Relaxed surfaces of Ti3CSe (Cmcm)

Miller indices refer to the conventional cell with roughly a = 3.3 Å, b = 10.2 Å, c = 8.2 Å. A slab's termination, or an adsorbate's site, needn't be the most stable one. Unless it was free, the lattice is the bulk crystal's, which may come from another functional.

A (130) slab (10 C, 10 Se and 30 Ti atoms), relaxed in r2SCAN:
50
Lattice="7.1963 0 0 0 8.0249 0 0 0 25.3369" pbc="T T F"
Se 1.95 2.006 7.15
Ti 4.482 2.006 7.619
Ti 6.914 0.512 7.793
Ti 6.914 3.5 7.793
Se 0.745 6.019 7.79
C 4.912 4.029 7.883
C 4.912 8.008 7.883
Ti 2.896 4.483 8.254
Ti 2.896 7.554 8.254
Ti 5.363 6.019 8.352
Ti 2.371 2.006 9.797
Se 7.018 2.006 9.798
Ti 4.875 0.45 10.051
Ti 4.875 3.563 10.051
C 2.776 4.016 10.293
C 2.776 8.021 10.293
Ti 0.727 4.465 10.545
Ti 0.727 7.573 10.545
Ti 3.273 6.019 10.683
Se 5.862 6.019 10.81
Se 4.826 2.006 12.156
Ti 0.192 2.006 12.287
Ti 2.702 0.458 12.382
Ti 2.702 3.554 12.382
C 0.616 0 12.668
C 0.616 4.012 12.668
Ti 5.725 4.47 12.955
Ti 5.725 7.567 12.955
Ti 1.04 6.019 13.05
Se 3.602 6.019 13.181
Se 2.566 2.006 14.527
Ti 5.155 2.006 14.654
Ti 0.505 0.452 14.792
Ti 0.505 3.56 14.792
C 5.652 0.003 15.044
C 5.652 4.009 15.044
Ti 3.553 4.462 15.285
Ti 3.553 7.575 15.285
Se 1.41 6.019 15.539
Ti 6.056 6.019 15.54
Ti 3.065 2.006 16.985
Ti 5.532 0.471 17.083
Ti 5.532 3.542 17.083
C 3.516 0.017 17.454
Se 0.487 2.006 17.547
C 3.516 3.996 17.454
Ti 1.513 4.525 17.544
Ti 1.513 7.513 17.544
Ti 3.946 6.019 17.717
Se 6.477 6.019 18.186

A (010) slab (12 C, 12 Se and 36 Ti atoms), relaxed in r2SCAN with the first 24 atoms held:
60
Lattice="6.488 0 0 0 8.0249 0 0 0 30.6053" pbc="T T F"
Se 1.622 2.006 12.652
Se 4.866 2.006 12.652
Se 0 6.019 12.826
Se 3.244 6.019 12.826
Ti 0 0.443 14.045
Ti 3.244 0.443 14.045
Ti 0 3.569 14.045
Ti 3.244 3.569 14.045
Ti 1.622 6.019 14.811
Ti 4.866 6.019 14.811
C 1.622 0 15.39
C 4.866 0 15.39
C 1.622 4.012 15.39
C 4.866 4.012 15.39
Ti 1.622 2.006 15.969
Ti 4.866 2.006 15.969
Ti 0 4.456 16.735
Ti 3.244 4.456 16.735
Ti 0 7.582 16.735
Ti 3.244 7.582 16.735
Se 0 2.006 17.954
Se 3.244 2.006 17.954
Se 1.622 6.019 18.128
Se 4.866 6.019 18.128
Se 0 2.006 7.497
Se 1.613 6.019 7.641
Se 4.875 6.019 7.641
Ti 1.583 0.405 8.832
Ti 4.905 0.405 8.832
Ti 1.583 3.608 8.832
Ti 4.905 3.608 8.832
Ti 3.244 6.019 9.55
Ti 0 6.019 9.59
C 0 4.021 10.123
C 3.244 4.017 10.072
C 0 8.016 10.123
C 3.244 8.02 10.072
Ti 3.244 2.006 10.631
Ti 0 2.006 10.686
Ti 1.634 4.43 11.484
Ti 4.854 4.43 11.484
Ti 1.634 7.607 11.484
Ti 4.854 7.607 11.484
Ti 1.622 0.443 19.334
Ti 4.866 0.427 19.326
Ti 1.622 3.57 19.334
Ti 4.866 3.585 19.326
Ti 0.021 6.019 20.129
Ti 3.223 6.019 20.129
C 0 0.014 20.706
C 3.244 0.014 20.706
C 0 3.999 20.706
C 3.244 3.999 20.706
Ti 3.292 2.006 21.271
Ti 6.44 2.006 21.271
Ti 1.622 4.451 21.943
Ti 4.866 4.498 21.909
Ti 4.866 7.539 21.909
Ti 1.622 7.586 21.943
Se 1.622 2.006 23.205

A (011) slab (8 C, 8 Se and 24 Ti atoms), relaxed in r2SCAN:
40
Lattice="3.244 0 0 0 13.2979 0 0 0 26.7994" pbc="T T F"
Ti 0 9.951 7.367
Ti 1.622 7.758 7.466
Ti 0 0.526 8.335
Se 1.622 11.678 8.434
C 1.622 1.84 8.527
Se 1.622 5.221 8.556
C 0 8.406 8.648
Ti 0 3.143 9.105
Ti 1.622 9.264 9.775
Ti 0 6.737 9.851
Ti 1.622 1.137 10.603
Ti 0 11.906 10.598
Ti 1.622 4.698 11.325
Se 0 2.684 11.79
C 0 6.019 11.808
C 1.622 12.708 11.761
Se 0 9.432 11.872
Ti 1.622 7.355 12.255
Ti 0 0.199 12.951
Ti 1.622 11.052 13.051
Ti 0 5.243 13.749
Ti 1.622 2.798 13.848
Ti 0 8.94 14.544
Se 1.622 6.863 14.927
Se 1.622 0.313 15.01
C 0 3.587 15.038
C 1.622 10.276 14.992
Ti 0 11.597 15.474
Ti 0 1.86 16.197
Ti 1.622 4.389 16.201
Ti 1.622 9.558 16.949
Ti 0 7.031 17.024
Ti 1.622 13.152 17.694
C 1.622 7.889 18.151
Se 0 11.074 18.243
C 0 1.157 18.272
Se 0 4.617 18.365
Ti 1.622 2.471 18.464
Ti 0 8.537 19.334
Ti 1.622 6.344 19.432

A (023) slab (10 C, 10 Se and 30 Ti atoms), relaxed in r2SCAN with the first 20 atoms held:
50
Lattice="3.244 0 0 1.622 17.8151 0 0 0 27.0062" pbc="T T F"
Se 1.622 2.659 11.376
Ti 1.622 12.006 11.597
Ti 1.622 6.853 11.741
Ti 1.622 15.726 11.723
C 3.244 17.126 11.934
Ti 3.244 0.712 12.144
Ti 3.244 9.584 12.126
Ti 3.244 4.432 12.27
Se 3.244 13.778 12.492
C 1.622 10.585 13.128
Se 3.244 7.393 13.764
Ti 3.244 16.739 13.986
Ti 1.622 2.644 14.112
Ti 3.244 11.587 14.129
C 3.244 4.045 14.322
Ti 1.622 5.445 14.532
Ti 1.622 14.318 14.515
Ti 1.622 9.165 14.658
Se 3.244 0.696 14.88
C 3.244 15.319 15.516
Ti 3.244 0.146 7.642
C 1.622 1.235 8.271
Se 1.622 15.697 8.899
Ti 3.244 7.07 9.212
Ti 3.244 2.123 9.37
C 1.622 12.365 9.442
Ti 3.244 11.035 9.487
Ti 1.622 4.844 9.73
Ti 3.244 13.744 9.797
Ti 3.244 17.462 9.872
Se 1.622 8.95 10.048
C 3.244 5.826 10.756
Se 1.622 12.038 16.143
Ti 3.244 3.821 16.408
Ti 3.244 7.271 16.479
Ti 1.622 16.301 16.544
C 1.622 8.716 16.685
Ti 1.622 1.304 16.903
Ti 3.244 10.098 16.902
Ti 3.244 13.818 16.975
Se 1.622 5.524 17.643
C 3.244 2.349 17.867
Ti 1.622 8.228 18.611
Se 3.244 16.908 18.627
Ti 1.622 12.039 18.813
Ti 1.622 3.175 18.956
C 3.244 13.437 19.136
Ti 1.622 14.776 19.112
Ti 3.244 1.003 19.362
Se 3.244 9.979 19.564

A (043) slab (12 C, 12 Se and 36 Ti atoms), relaxed in r2SCAN with the first 25 atoms held:
60
Lattice="3.244 0 0 1.622 22.5959 0 0 0 26.9668" pbc="T T F"
Ti 3.244 3.596 11.382
C 3.244 17.778 11.442
Ti 1.622 9.363 11.501
Ti 3.244 11.828 11.767
Se 3.244 21.13 11.974
Ti 1.622 19.039 12.085
C 3.244 1.764 12.383
Ti 3.244 7.084 12.681
Se 1.622 4.993 12.792
Ti 1.622 14.296 12.999
C 1.622 8.346 13.325
Ti 3.244 16.76 13.265
Ti 1.622 22.527 13.384
Ti 1.622 2.396 13.65
Se 1.622 11.698 13.857
Ti 3.244 9.607 13.968
C 3.244 14.928 14.266
Ti 3.244 20.248 14.564
Se 1.622 18.157 14.675
Ti 3.244 4.864 14.882
Ti 1.622 7.328 15.148
C 1.622 21.51 15.207
Ti 3.244 13.095 15.267
Ti 1.622 15.56 15.533
Se 3.244 2.266 15.74
Ti 1.622 20.041 7.44
Ti 3.244 22.3 7.582
Se 1.622 17.472 8.25
C 3.244 20.61 8.649
Se 3.244 1.254 8.92
Ti 1.622 3.385 9.066
Ti 3.244 10.701 9.267
C 3.244 4.655 9.467
Ti 1.622 12.903 9.504
Ti 3.244 18.82 9.644
Ti 1.622 21.324 9.878
Se 3.244 8.002 10.034
Ti 1.622 5.85 10.24
C 1.622 11.167 10.517
Se 3.244 14.427 10.84
Ti 1.622 16.57 10.81
Ti 1.622 1.136 11.095
Ti 1.622 0.176 15.853
C 1.622 5.501 16.159
Ti 1.622 10.848 16.42
Se 3.244 8.689 16.617
Ti 3.244 18.027 16.763
Ti 1.622 20.531 17.039
Ti 1.622 3.646 17.163
C 3.244 12.045 17.187
Ti 3.244 6.019 17.368
Ti 1.622 13.321 17.577
Se 3.244 15.457 17.706
C 1.622 18.713 18.003
Ti 3.244 1.385 18.282
Se 3.244 21.854 18.529
Ti 1.622 16.994 19.043
C 1.622 2.594 19.081
Ti 3.244 19.181 19.264
Ti 3.244 3.836 19.403

A (010) slab (6 C, 6 Se and 18 Ti atoms), relaxed in r2SCAN:
30
Lattice="3.244 0 0 0 8.0249 0 0 0 30.4309" pbc="T T F"
Se 0 6.019 7.463
Ti 0 0.414 8.683
Ti 0 3.598 8.683
Ti 1.622 6.019 9.398
C 1.622 4.023 9.915
C 1.622 8.015 9.915
Ti 1.622 2.006 10.457
Ti 0 4.42 11.308
Ti 0 7.617 11.308
Se 0 2.006 12.477
Se 1.622 6.019 12.621
Ti 1.622 0.462 13.878
Ti 1.622 3.55 13.878
Ti 0 6.019 14.611
C 0 0 15.215
C 0 4.012 15.215
Ti 0 2.006 15.82
Ti 1.622 4.475 16.553
Ti 1.622 7.562 16.553
Se 1.622 2.006 17.81
Se 0 6.019 17.954
Ti 0 0.408 19.123
Ti 0 3.604 19.123
Ti 1.622 6.019 19.974
C 1.622 0.01 20.516
C 1.622 4.002 20.516
Ti 1.622 2.006 21.033
Ti 0 4.426 21.748
Ti 0 7.611 21.748
Se 0 2.006 22.968

A (131) slab (20 C, 20 Se and 60 Ti atoms), relaxed in r2SCAN:
100
Lattice="8.6558 0 0 -3.6473 13.9227 0 0 0 26.1527" pbc="T T F"
C 3.808 1.432 7.6
Se 4.711 5.637 7.807
Se 2.767 12.475 7.938
Ti 3.597 3.285 7.981
Ti 1.805 10.032 7.974
Ti 5.557 0.974 8.326
Se -1.815 12.286 8.326
Se 0.073 5.357 8.382
Ti 3.745 8.053 8.371
Ti 8.38 0.165 8.538
C 7.365 1.988 8.463
Ti 6.628 7.146 8.527
C 5.585 8.927 8.506
Ti 6.395 3.82 8.742
Ti 4.573 10.763 8.723
Ti 0.55 2.871 8.848
Ti -1.233 9.841 8.816
Ti 2.665 0.867 9.132
Ti 0.872 7.816 9.32
C 2.464 2.966 9.657
C 0.665 9.913 9.663
Ti 2.286 5.02 10.11
Ti 0.492 11.957 10.064
Ti 2.556 9.867 10.636
Se 4.941 0.419 10.676
Ti 7.221 1.972 10.69
Ti 4.36 2.941 10.664
Se 3.16 7.369 10.698
Ti 5.406 8.937 10.705
Se 0.681 0.361 10.83
C 6.209 3.895 10.817
C 4.39 10.862 10.803
Ti -0.566 4.833 10.935
Ti 5.192 5.761 10.906
Se -1.155 7.302 10.867
Ti -2.38 11.805 10.898
Ti 3.357 12.725 10.877
Ti 1.486 2.78 11.576
Ti -0.337 9.733 11.564
C -0.547 11.841 11.915
C 1.277 4.881 11.954
Ti 2.92 0.016 12.323
Ti 1.102 6.98 12.35
Ti 6.042 3.963 12.949
Ti 3.156 4.913 12.92
Ti 4.228 10.934 12.935
Ti 1.333 11.882 12.874
Se 3.761 2.423 13.031
Se 1.941 9.392 13.021
Se -0.576 2.31 13.121
C 5.011 5.844 13.089
Se -2.404 9.264 13.131
C 3.183 12.812 13.064
Ti 5.798 0.77 13.204
Ti 3.965 7.721 13.218
Ti 5.037 13.743 13.233
Ti 6.86 6.773 13.279
Ti 0.265 4.716 13.83
Ti -1.565 11.676 13.802
C 0.085 6.814 14.238
C -1.739 13.775 14.198
Ti 1.699 1.953 14.577
Ti -0.125 8.923 14.589
Ti 3.001 12.895 15.247
Ti 0.103 13.823 15.217
C 5.631 0.838 15.336
Se 2.504 4.372 15.322
Ti 4.837 5.931 15.276
Ti 1.918 6.851 15.255
C 3.804 7.794 15.349
Se 0.693 11.354 15.285
Ti 2.787 9.719 15.447
Ti 7.48 1.792 15.489
Ti 4.619 2.761 15.463
Se 6.9 4.314 15.477
Ti 5.638 8.789 15.517
Se 5.033 11.287 15.455
Ti -2.748 13.635 16.043
Ti -0.955 6.699 16.089
C 0.721 1.767 16.496
C -1.127 8.742 16.49
Ti -1.334 10.84 16.833
Ti 0.52 3.866 17.02
Ti 2.635 1.862 17.305
Ti 0.77 8.815 17.337
Ti 5.446 0.913 17.411
Ti 3.62 7.893 17.429
Ti 3.461 4.568 17.615
C 2.608 9.728 17.647
Ti 1.565 11.51 17.626
C 4.476 2.745 17.69
Ti 6.284 3.759 17.827
Se 1.353 6.37 17.827
Ti 4.449 10.603 17.782
Se -0.536 13.299 17.77
Ti 8.244 1.448 18.172
Se 5.426 6.18 18.214
Ti 6.388 8.624 18.179
Se 3.483 13.018 18.345
C -0.623 3.3 18.553
